Relaxed structures: β-Al0.25In0.5Ga1.25O3/β-Al0.5In0.25Ga1.25O3 on β-Ga2O3(010)

Each layer is strained to the substrate's lattice, and an alloy is one ordered cell. In a superlattice, the layers' middles were held while the interfaces relaxed.

A superlattice of the two layers (Al10Ga36In10O84), relaxed in r2SCAN:
140
Lattice="5.809 0 0 -2.9251 11.8998 0 0 0 21.7711" pbc="T T T"
Ga 4.338 1.02 0.021
O 0.183 1.821 0.038
O 2.68 1.885 0.024
In 2.965 4.024 0.038
O 2.849 6.133 0.01
Ga -1.474 10.846 0.026
O 0.081 5.94 0.07
O -1.328 8.01 1.436
Ga 2.9 7.137 1.546
O 1.338 8.116 1.497
O 4.318 0.07 1.597
Al 1.301 1.782 1.592
O 1.472 3.725 1.592
O 4.317 3.897 1.608
Ga 0.021 4.868 1.585
Ga 1.575 10.091 1.573
O -1.463 11.848 1.579
O 2.678 1.884 3.15
O 2.872 6.166 3.136
In -0.097 7.89 3.129
Ga 4.345 1.055 3.161
O 0.203 1.826 3.166
In 2.943 4.031 3.163
O 0.088 5.774 3.196
O 0.174 10.016 3.165
O 2.754 10.01 3.154
Ga -1.452 10.92 3.169
O 4.34 0.115 4.749
Al 1.305 1.785 4.749
O 1.483 3.7 4.749
O 4.283 3.84 4.749
Ga 0 4.782 4.749
Ga 2.872 7.082 4.749
O -1.412 8.013 4.749
O 1.377 8.135 4.749
Ga 1.595 10.135 4.749
O -1.459 11.873 4.749
Ga 4.351 1.062 6.332
O 0.203 1.846 6.332
O 2.676 1.874 6.332
In 2.944 4.003 6.332
O 0.05 5.745 6.332
O 2.825 6.119 6.332
In -0.081 7.885 6.332
O 0.179 10.027 6.332
O 2.751 10.049 6.332
Ga -1.443 10.927 6.332
O 4.338 0.102 7.908
Al 1.304 1.786 7.912
O 1.484 3.699 7.91
O 4.282 3.838 7.912
Ga -0.001 4.78 7.901
Ga 2.872 7.099 7.91
O -1.408 8.028 7.923
O 1.366 8.131 7.921
Ga 1.586 10.119 7.909
O -1.46 11.871 7.913
Ga 4.341 1.057 9.483
O 0.198 1.83 9.481
O 2.673 1.884 9.498
In 2.94 4.033 9.487
O 0.088 5.771 9.452
O 2.875 6.166 9.51
In -0.098 7.882 9.53
O 0.174 10.011 9.488
O 2.753 9.995 9.496
Ga -1.455 10.906 9.48
O 4.318 0.068 11.04
Al 1.302 1.779 11.047
O 4.319 3.885 11.034
O 1.471 3.724 11.051
Ga 0.019 4.86 11.056
Ga 2.898 7.137 11.093
O 1.336 8.11 11.149
Ga 1.57 10.089 11.066
O -1.466 11.845 11.06
O -1.337 8.018 11.21
Ga 4.338 1.024 12.608
O 0.183 1.821 12.595
O 2.678 1.882 12.608
In 2.965 4.021 12.598
O 0.075 5.94 12.564
O 2.847 6.127 12.621
Ga -0.062 7.922 12.646
Ga -1.475 10.838 12.605
O 0.143 9.905 12.661
O 2.7 9.997 12.665
Al 1.298 1.779 14.137
O 1.457 3.75 14.133
O 4.356 3.926 14.13
Ga 0.035 4.942 14.125
Ga 2.913 7.181 14.132
O 1.321 8.128 14.139
Al 1.505 10.054 14.145
O -1.46 11.843 14.143
O 1.375 11.882 14.128
O -1.256 7.967 14.155
Ga 4.323 0.992 15.662
O 0.168 1.797 15.662
O 2.676 1.886 15.662
In 2.962 4.047 15.662
O 0.102 5.971 15.662
O 2.878 6.172 15.662
Ga -0.058 7.922 15.662
O 0.15 9.896 15.662
O 2.669 9.965 15.662
Ga -1.497 10.806 15.662
Al 1.295 1.771 17.189
O 1.455 3.748 17.189
O 4.354 3.93 17.189
Ga 0.035 4.939 17.189
Ga 2.918 7.194 17.189
O -1.253 7.994 17.189
O 1.321 8.135 17.189
Al 1.508 10.041 17.189
O -1.465 11.826 17.189
O 1.372 11.865 17.189
Ga 4.325 0.995 18.721
O 0.17 1.803 18.724
O 2.68 1.892 18.719
In 2.966 4.047 18.727
O 0.103 5.96 18.731
O 2.872 6.169 18.717
Ga -0.059 7.916 18.715
O 0.146 9.897 18.725
O 2.665 9.979 18.721
Ga -1.499 10.819 18.73
O -1.251 7.954 20.236
Al 1.503 10.056 20.246
Al 1.296 1.785 20.26
O 1.46 3.75 20.265
O 4.351 3.934 20.27
Ga 0.036 4.943 20.276
Ga 2.914 7.174 20.258
O 1.325 8.13 20.254
O -1.46 11.849 20.255
O 1.374 11.888 20.262
O 0.14 9.905 21.738
O 2.698 10.007 21.737
Ga -0.062 7.923 21.756
